Relaxed crystal structures

BeAl2SiO6 (Cmcm), relaxed in r2SCAN:
{"group": "Cmcm", "cell": {"a": 16.192, "b": 7.776, "c": 5.417}, "sites": [["Be", "4c", 0, 0.4017, 0.25], ["Be", "4c", 0, 0.1133, 0.25], ["Si", "8g", 0.168, 0.1341, 0.25], ["Al", "8e", 0.3315, 0, 0], ["Al", "8g", 0.4165, 0.2645, 0.25], ["O", "8f", 0, 0.2476, 0.0067], ["O", "16h", 0.1622, 0.2563, 0.0075], ["O", "8g", 0.087, 0.0054, 0.25], ["O", "8g", 0.2521, 0.0181, 0.25], ["O", "8g", 0.0878, 0.5169, 0.25]]}

BeAl2SiO6 (Cmce), relaxed in r2SCAN:
{"group": "Cmce", "cell": {"a": 5.418, "b": 16.171, "c": 7.776}, "sites": [["Be", "8f", 0, 0.0053, 0.1434], ["Si", "8f", 0, 0.1668, 0.8838], ["Al", "8e", 0.25, 0.1696, 0.25], ["Al", "8f", 0, 0.4167, 0.0161], ["O", "8d", 0.2429, 0, 0], ["O", "16g", 0.2427, 0.1621, 0.0059], ["O", "8f", 0, 0.0853, 0.7561], ["O", "8f", 0, 0.2511, 0.7678], ["O", "8f", 0, 0.089, 0.2669]]}

Cr8Mn4Si23 (C2), relaxed in r2SCAN:
{"group": "C2", "cell": {"a": 8.67, "b": 14.991, "c": 6.253, "beta": 90.44}, "sites": [["Cr", "2a", 0, 0, 0], ["Cr", "2a", 0, 0.4958, 0], ["Cr", "4c", 0.1238, 0.8729, 0.3299], ["Cr", "4c", 0.1254, 0.3735, 0.3349], ["Cr", "4c", 0.1257, 0.1245, 0.6691], ["Mn", "4c", 0.1261, 0.6243, 0.655], ["Mn", "4c", 0.2426, 0.2511, 0.0032], ["Si", "2a", 0, 0.1636, 0], ["Si", "2a", 0, 0.3329, 0], ["Si", "2a", 0, 0.8196, 0], ["Si", "4c", 0.1158, 0.7044, 0.3019], ["Si", "4c", 0.1242, 0.2075, 0.3349], ["Si", "4c", 0.124, 0.5413, 0.3306], ["Si", "4c", 0.1244, 0.957, 0.6666], ["Si", "4c", 0.125, 0.4575, 0.6676], ["Si", "4c", 0.1255, 0.7871, 0.6605], ["Si", "4c", 0.1266, 0.0412, 0.33], ["Si", "4c", 0.1276, 0.2898, 0.6679], ["Si", "4c", 0.2311, 0.5896, 0.9968], ["Si", "4c", 0.2476, 0.9179, 0.9986]]}

BeAl2SiO6 (Pmna), relaxed in r2SCAN:
{"group": "Pmna", "cell": {"a": 5.409, "b": 8.12, "c": 7.76}, "sites": [["Be", "4h", 0, 0.0127, 0.1433], ["Si", "4h", 0, 0.3298, 0.8829], ["Al", "4g", 0.25, 0.3415, 0.25], ["Al", "4h", 0, 0.166, 0.516], ["O", "4e", 0.2428, 0, 0], ["O", "8i", 0.246, 0.3231, 0.004], ["O", "4h", 0, 0.1676, 0.7563], ["O", "4h", 0, 0.4999, 0.7688], ["O", "4h", 0, 0.1805, 0.2669]]}
